Relaxed crystal structures

RbTiF5 (Imma), relaxed in r2SCAN:
{"group": "Imma", "cell": {"a": 7.73, "b": 7.988, "c": 7.901}, "sites": [["Rb", "4e", 0, 0.25, 0.7279], ["Ti", "4c", 0.25, 0.25, 0.25], ["F", "4e", 0, 0.25, 0.2927], ["F", "8g", 0.25, 0.0199, 0.25], ["F", "8i", 0.2148, 0.25, 0.0203]]}

RbPbF3 (R3c), relaxed in r2SCAN:
{"group": "R3c", "cell": {"a": 6.805, "c": 15.358}, "sites": [["Rb", "6a", 0, 0, 0.28], ["Pb", "6a", 0, 0, 0.0258], ["F", "18b", 0.436, 0.0534, 0.2616]]}

RbGeF3 (Pna21), relaxed in r2SCAN:
{"group": "Pna2_1", "cell": {"a": 5.898, "b": 13.722, "c": 4.831}, "sites": [["Rb", "4a", -0.0373, 0.142, 0.245], ["Ge", "4a", 0.5442, 0.8846, 0.2429], ["F", "4a", 0.69, 0.7699, 0.1608], ["F", "4a", 0.8253, 0.9449, 0.2603], ["F", "4a", 0.5489, 0.8511, 0.6147]]}

RbSnF3 (Pnma), relaxed in r2SCAN:
{"group": "Pnma", "cell": {"a": 6.531, "b": 4.441, "c": 13.877}, "sites": [["Rb", "4c", 0.0368, 0.25, 0.1413], ["Sn", "4c", 0.4553, 0.25, 0.8848], ["F", "4c", 0.0952, 0.25, 0.3574], ["F", "4c", 0.1698, 0.25, 0.9456], ["F", "4c", 0.3084, 0.25, 0.7547]]}

RbSbF4 (Ama2), relaxed in r2SCAN:
{"group": "Ama2", "cell": {"a": 6.257, "b": 15.346, "c": 4.643}, "sites": [["Rb", "4b", 0.25, 0.1715, 0], ["Sb", "4b", 0.25, 0.4268, 0.0728], ["F", "4a", 0, 0, 0.8309], ["F", "4b", 0.25, 0.3678, 0.4429], ["F", "8c", 0.0213, 0.3378, 0.9931]]}

RbYF4 (Cmcm), no spin, relaxed in r2SCAN:
{"group": "Cmcm", "cell": {"a": 4.393, "b": 17.848, "c": 6.389}, "sites": [["Rb", "4c", 0, 0.3089, 0.25], ["Y", "4c", 0, 0.0852, 0.25], ["F", "4a", 0, 0, 0], ["F", "4c", 0, 0.5841, 0.25], ["F", "8f", 0, 0.1715, 0.0196]]}

RbBiF4 (Ama2), relaxed in r2SCAN:
{"group": "Ama2", "cell": {"a": 6.515, "b": 16.571, "c": 4.387}, "sites": [["Rb", "4b", 0.25, 0.1845, 0], ["Bi", "4b", 0.25, 0.4228, 0.0445], ["F", "4a", 0, 0, 0.8007], ["F", "4b", 0.25, 0.374, 0.4859], ["F", "8c", 0.0156, 0.3337, 1.003]]}

Rb2BiSbF8 (P21), relaxed in r2SCAN:
{"group": "P2_1", "cell": {"a": 6.636, "b": 3.959, "c": 15.565, "beta": 90.38}, "sites": [["Rb", "2a", 0.2192, 0.9389, 0.1974], ["Rb", "2a", 0.7189, 0.96, 0.3056], ["Bi", "2a", 0.2437, 0.3974, 0.4426], ["Sb", "2a", 0.7511, 0.3979, 0.0635], ["F", "2a", 0.4734, -0.0104, 0.4456], ["F", "2a", 0.3899, 0.4567, 0.3161], ["F", "2a", 0.1049, 0.0011, 0.3687], ["F", "2a", 0.1313, 0.0093, 0.5464], ["F", "2a", 0.9738, 0.0661, 0.0619], ["F", "2a", 0.8885, 0.4699, 0.189], ["F", "2a", 0.5918, 0.0845, 0.1342], ["F", "2a", 0.6586, 0.1005, 0.9622]]}

RbBiF4 (Pnma), relaxed in r2SCAN:
{"group": "Pnma", "cell": {"a": 6.504, "b": 3.748, "c": 15.738}, "sites": [["Rb", "4c", 0.2273, 0.25, 0.1951], ["Bi", "4c", 0.2541, 0.25, 0.9412], ["F", "4c", 0.105, 0.25, 0.8148], ["F", "4c", 0.1151, 0.25, 0.3694], ["F", "4c", 0.1296, 0.25, 0.546], ["F", "4c", 0.4831, 0.25, 0.4441]]}

Rb3Bi2SbF12 (Pna21), relaxed in r2SCAN:
{"group": "Pna2_1", "cell": {"a": 6.631, "b": 15.592, "c": 11.757}, "sites": [["Rb", "4a", 0.2099, 0.1977, 0.3167], ["Rb", "4a", 0.2197, 0.1945, 0.6509], ["Rb", "4a", 0.2257, 0.1955, 0.9793], ["Sb", "4a", 0.2526, 0.4368, 0.1255], ["Bi", "4a", 0.2443, 0.4413, 0.4719], ["Bi", "4a", 0.241, 0.445, 0.7953], ["F", "4a", 0.4661, 0.4363, 0.005], ["F", "4a", 0.4824, 0.448, 0.3418], ["F", "4a", 0.4734, 0.4447, 0.6602], ["F", "4a", 0.1058, 0.3641, 0.0142], ["F", "4a", 0.0837, 0.365, 0.3544], ["F", "4a", 0.1044, 0.3713, 0.6588], ["F", "4a", 0.1471, 0.5331, 0.011], ["F", "4a", 0.1192, 0.5496, 0.3458], ["F", "4a", 0.1526, 0.5489, 0.6736], ["F", "4a", 0.3902, 0.3157, 0.1535], ["F", "4a", 0.3931, 0.3156, 0.4882], ["F", "4a", 0.3853, 0.3141, 0.8172]]}

Rb4Bi3SbF16 (P1), relaxed in PBEsol:
{"group": "P1", "cell": {"a": 7.639, "b": 15.63, "c": 7.729, "alpha": 91.42, "beta": 121.06, "gamma": 88.76}, "sites": [["Rb", "1a", 0.22, 0.196, 0.585], ["Rb", "1a", 0.2212, 0.1939, 0.0844], ["Rb", "1a", 0.7754, 0.8058, 0.6466], ["Rb", "1a", 0.7747, 0.8081, 0.1415], ["Rb", "1a", 0.7161, 0.3039, 0.843], ["Rb", "1a", 0.7195, 0.305, 0.3382], ["Rb", "1a", 0.2815, 0.6953, 0.3811], ["Rb", "1a", 0.2735, 0.6993, 0.8767], ["Sb", "1a", 0.2553, 0.4389, 0.3304], ["Sb", "1a", 0.7576, 0.5645, 0.3347], ["Bi", "1a", 0.234, 0.4422, 0.8279], ["Bi", "1a", 0.7481, 0.5579, 0.8426], ["Bi", "1a", 0.7436, 0.0604, 0.5776], ["Bi", "1a", 0.7426, 0.0602, 0.0772], ["Bi", "1a", 0.2519, 0.9417, 0.6481], ["Bi", "1a", 0.2537, 0.9416, 0.1494], ["F", "1a", 0.4625, 0.4395, 0.2415], ["F", "1a", 0.0993, 0.3652, 0.0792], ["F", "1a", 0.1347, 0.537, 0.0975], ["F", "1a", 0.4008, 0.3179, 0.4355], ["F", "1a", 0.4838, 0.4464, 0.7615], ["F", "1a", 0.0968, 0.3663, 0.5582], ["F", "1a", 0.1304, 0.5488, 0.5991], ["F", "1a", 0.3838, 0.312, 0.9301], ["F", "1a", 0.5201, 0.5623, 0.0387], ["F", "1a", 0.8948, 0.6344, 0.2236], ["F", "1a", 0.8455, 0.4658, 0.1982], ["F", "1a", 0.6194, 0.6885, 0.3086], ["F", "1a", 0.5178, 0.5542, 0.5203], ["F", "1a", 0.901, 0.6365, 0.7405], ["F", "1a", 0.8704, 0.4514, 0.7165], ["F", "1a", 0.5946, 0.6864, 0.8018], ["F", "1a", 0.9811, 0.0559, 0.4849], ["F", "1a", 0.9786, 0.055, 0.9818], ["F", "1a", 0.6122, 0.1316, 0.2923], ["F", "1a", 0.6097, 0.131, 0.7915], ["F", "1a", 0.6275, 0.9533, 0.3187], ["F", "1a", 0.6274, 0.9525, 0.8213], ["F", "1a", 0.8895, 0.1877, 0.6761], ["F", "1a", 0.8915, 0.1871, 0.1754], ["F", "1a", 0.017, 0.947, 0.2441], ["F", "1a", 0.0148, 0.9458, 0.741], ["F", "1a", 0.3863, 0.8705, 0.4344], ["F", "1a", 0.3838, 0.8709, 0.9344], ["F", "1a", 0.3688, 0.0493, 0.4054], ["F", "1a", 0.3679, 0.049, 0.9065], ["F", "1a", 0.1057, 0.8145, 0.5488], ["F", "1a", 0.1062, 0.8144, 0.0527]]}

Rb4Bi3SbF16 (P1), no spin, relaxed in r2SCAN:
{"group": "P1", "cell": {"a": 7.656, "b": 15.639, "c": 7.766, "alpha": 89.99, "beta": 120.54, "gamma": 89.7}, "sites": [["Rb", "1a", 0.22, 0.196, 0.585], ["Rb", "1a", 0.2216, 0.1942, 0.0848], ["Rb", "1a", 0.7795, 0.8049, 0.6164], ["Rb", "1a", 0.7796, 0.8067, 0.1109], ["Rb", "1a", 0.7177, 0.3027, 0.8326], ["Rb", "1a", 0.7206, 0.3039, 0.3273], ["Rb", "1a", 0.2834, 0.695, 0.3635], ["Rb", "1a", 0.2777, 0.6999, 0.8585], ["Sb", "1a", 0.2565, 0.4383, 0.3166], ["Sb", "1a", 0.7567, 0.564, 0.3146], ["Bi", "1a", 0.2365, 0.4422, 0.8148], ["Bi", "1a", 0.749, 0.5576, 0.8238], ["Bi", "1a", 0.7452, 0.0581, 0.5732], ["Bi", "1a", 0.7437, 0.0581, 0.0723], ["Bi", "1a", 0.2556, 0.9426, 0.5779], ["Bi", "1a", 0.2565, 0.9429, 0.0792], ["F", "1a", 0.4645, 0.4387, 0.2344], ["F", "1a", 0.0998, 0.3658, 0.0747], ["F", "1a", 0.1434, 0.5358, 0.0885], ["F", "1a", 0.3978, 0.3175, 0.4253], ["F", "1a", 0.4877, 0.4452, 0.755], ["F", "1a", 0.0958, 0.3664, 0.5546], ["F", "1a", 0.1475, 0.5492, 0.5949], ["F", "1a", 0.3849, 0.3115, 0.9232], ["F", "1a", 0.5247, 0.5626, 0.0291], ["F", "1a", 0.8977, 0.6328, 0.2063], ["F", "1a", 0.8407, 0.4652, 0.1858], ["F", "1a", 0.6227, 0.687, 0.2862], ["F", "1a", 0.5248, 0.5554, 0.51], ["F", "1a", 0.9072, 0.6365, 0.7272], ["F", "1a", 0.8711, 0.4516, 0.7078], ["F", "1a", 0.5982, 0.686, 0.7814], ["F", "1a", 0.9774, 0.0555, 0.478], ["F", "1a", 0.9757, 0.0554, 0.976], ["F", "1a", 0.6086, 0.1315, 0.2965], ["F", "1a", 0.6064, 0.1312, 0.7953], ["F", "1a", 0.6316, 0.9545, 0.3122], ["F", "1a", 0.6319, 0.9545, 0.8129], ["F", "1a", 0.89, 0.1847, 0.6711], ["F", "1a", 0.8913, 0.1844, 0.1705], ["F", "1a", 0.0235, 0.9459, 0.25], ["F", "1a", 0.0235, 0.9451, 0.7508], ["F", "1a", 0.3925, 0.8689, 0.4389], ["F", "1a", 0.393, 0.8701, 0.9387], ["F", "1a", 0.3686, 0.046, 0.4303], ["F", "1a", 0.3684, 0.0466, 0.9312], ["F", "1a", 0.1076, 0.8165, 0.5277], ["F", "1a", 0.1117, 0.8162, 0.0328]]}

Rb4La2BiSbF16 (P1), relaxed in r2SCAN:
{"group": "P1", "cell": {"a": 7.621, "b": 15.871, "c": 7.781, "alpha": 89.99, "beta": 120.77, "gamma": 89.37}, "sites": [["Rb", "1a", 0.22, 0.2, 0.585], ["Rb", "1a", 0.2213, 0.1982, 0.0844], ["Rb", "1a", 0.7815, 0.7965, 0.617], ["Rb", "1a", 0.7814, 0.7987, 0.1119], ["Rb", "1a", 0.7201, 0.3011, 0.8328], ["Rb", "1a", 0.723, 0.3023, 0.3283], ["Rb", "1a", 0.2828, 0.6927, 0.3624], ["Rb", "1a", 0.2773, 0.6969, 0.8578], ["Sb", "1a", 0.2579, 0.4372, 0.3172], ["Sb", "1a", 0.7573, 0.5608, 0.3149], ["Bi", "1a", 0.2381, 0.4411, 0.8157], ["Bi", "1a", 0.7491, 0.5546, 0.824], ["La", "1a", 0.7477, 0.057, 0.5968], ["La", "1a", 0.7469, 0.0573, 0.0964], ["La", "1a", 0.2545, 0.9395, 0.6], ["La", "1a", 0.2552, 0.9395, 0.1009], ["F", "1a", 0.4682, 0.437, 0.237], ["F", "1a", 0.1009, 0.3666, 0.0742], ["F", "1a", 0.1442, 0.5333, 0.0897], ["F", "1a", 0.3993, 0.3168, 0.4252], ["F", "1a", 0.4909, 0.4431, 0.7569], ["F", "1a", 0.0966, 0.3671, 0.5553], ["F", "1a", 0.1475, 0.5462, 0.5948], ["F", "1a", 0.3873, 0.3114, 0.924], ["F", "1a", 0.5235, 0.5599, 0.0283], ["F", "1a", 0.8986, 0.6282, 0.207], ["F", "1a", 0.8425, 0.4636, 0.1874], ["F", "1a", 0.6215, 0.683, 0.2848], ["F", "1a", 0.5225, 0.5533, 0.51], ["F", "1a", 0.9082, 0.6312, 0.7267], ["F", "1a", 0.8714, 0.4504, 0.7084], ["F", "1a", 0.5988, 0.6825, 0.7809], ["F", "1a", 0.9966, 0.0545, 0.4716], ["F", "1a", 0.9959, 0.0543, 0.9707], ["F", "1a", 0.6091, 0.1305, 0.2775], ["F", "1a", 0.6074, 0.1301, 0.7764], ["F", "1a", 0.6349, 0.9596, 0.2901], ["F", "1a", 0.6346, 0.9594, 0.7908], ["F", "1a", 0.9008, 0.1881, 0.6741], ["F", "1a", 0.9025, 0.1879, 0.1737], ["F", "1a", 0.0061, 0.9427, 0.226], ["F", "1a", 0.0058, 0.9419, 0.726], ["F", "1a", 0.394, 0.866, 0.4203], ["F", "1a", 0.3937, 0.8667, 0.9199], ["F", "1a", 0.3678, 0.037, 0.4062], ["F", "1a", 0.3671, 0.0373, 0.9068], ["F", "1a", 0.099, 0.8088, 0.5211], ["F", "1a", 0.1017, 0.8086, 0.0255]]}

Rb4La2BiSbF16 (P1), relaxed in PBEsol:
{"group": "P1", "cell": {"a": 7.555, "b": 15.864, "c": 7.709, "alpha": 90.03, "beta": 120.82, "gamma": 89.38}, "sites": [["Rb", "1a", 0.22, 0.2, 0.585], ["Rb", "1a", 0.2214, 0.1984, 0.0849], ["Rb", "1a", 0.7846, 0.7969, 0.6178], ["Rb", "1a", 0.7841, 0.7989, 0.1133], ["Rb", "1a", 0.7204, 0.3012, 0.8333], ["Rb", "1a", 0.7233, 0.3021, 0.3293], ["Rb", "1a", 0.2869, 0.694, 0.3625], ["Rb", "1a", 0.2795, 0.6971, 0.8582], ["Sb", "1a", 0.2589, 0.438, 0.319], ["Sb", "1a", 0.7618, 0.5609, 0.3184], ["Bi", "1a", 0.2383, 0.441, 0.8173], ["Bi", "1a", 0.7512, 0.5549, 0.826], ["La", "1a", 0.7489, 0.0573, 0.5974], ["La", "1a", 0.7483, 0.0575, 0.0971], ["La", "1a", 0.2561, 0.9398, 0.6007], ["La", "1a", 0.2568, 0.9398, 0.1014], ["F", "1a", 0.472, 0.4377, 0.2334], ["F", "1a", 0.1026, 0.3662, 0.0692], ["F", "1a", 0.1411, 0.5341, 0.0813], ["F", "1a", 0.4021, 0.3171, 0.4272], ["F", "1a", 0.4923, 0.4437, 0.751], ["F", "1a", 0.0992, 0.3667, 0.5505], ["F", "1a", 0.1366, 0.5453, 0.5828], ["F", "1a", 0.3879, 0.3116, 0.9239], ["F", "1a", 0.5238, 0.5596, 0.0206], ["F", "1a", 0.9018, 0.6296, 0.2043], ["F", "1a", 0.8518, 0.464, 0.1863], ["F", "1a", 0.6227, 0.6838, 0.2851], ["F", "1a", 0.5191, 0.5527, 0.5035], ["F", "1a", 0.9066, 0.6313, 0.7176], ["F", "1a", 0.8734, 0.4502, 0.7039], ["F", "1a", 0.6003, 0.683, 0.7803], ["F", "1a", 0.999, 0.0547, 0.4728], ["F", "1a", 0.9984, 0.0545, 0.972], ["F", "1a", 0.6099, 0.1309, 0.2778], ["F", "1a", 0.6085, 0.1306, 0.777], ["F", "1a", 0.6358, 0.9609, 0.2905], ["F", "1a", 0.6355, 0.9607, 0.7912], ["F", "1a", 0.902, 0.1879, 0.675], ["F", "1a", 0.9032, 0.1877, 0.1745], ["F", "1a", 0.0065, 0.9429, 0.2259], ["F", "1a", 0.006, 0.9423, 0.7259], ["F", "1a", 0.3963, 0.8664, 0.4212], ["F", "1a", 0.3956, 0.8668, 0.9207], ["F", "1a", 0.3697, 0.0364, 0.407], ["F", "1a", 0.369, 0.0366, 0.9075], ["F", "1a", 0.1016, 0.8095, 0.5222], ["F", "1a", 0.1037, 0.8092, 0.0258]]}
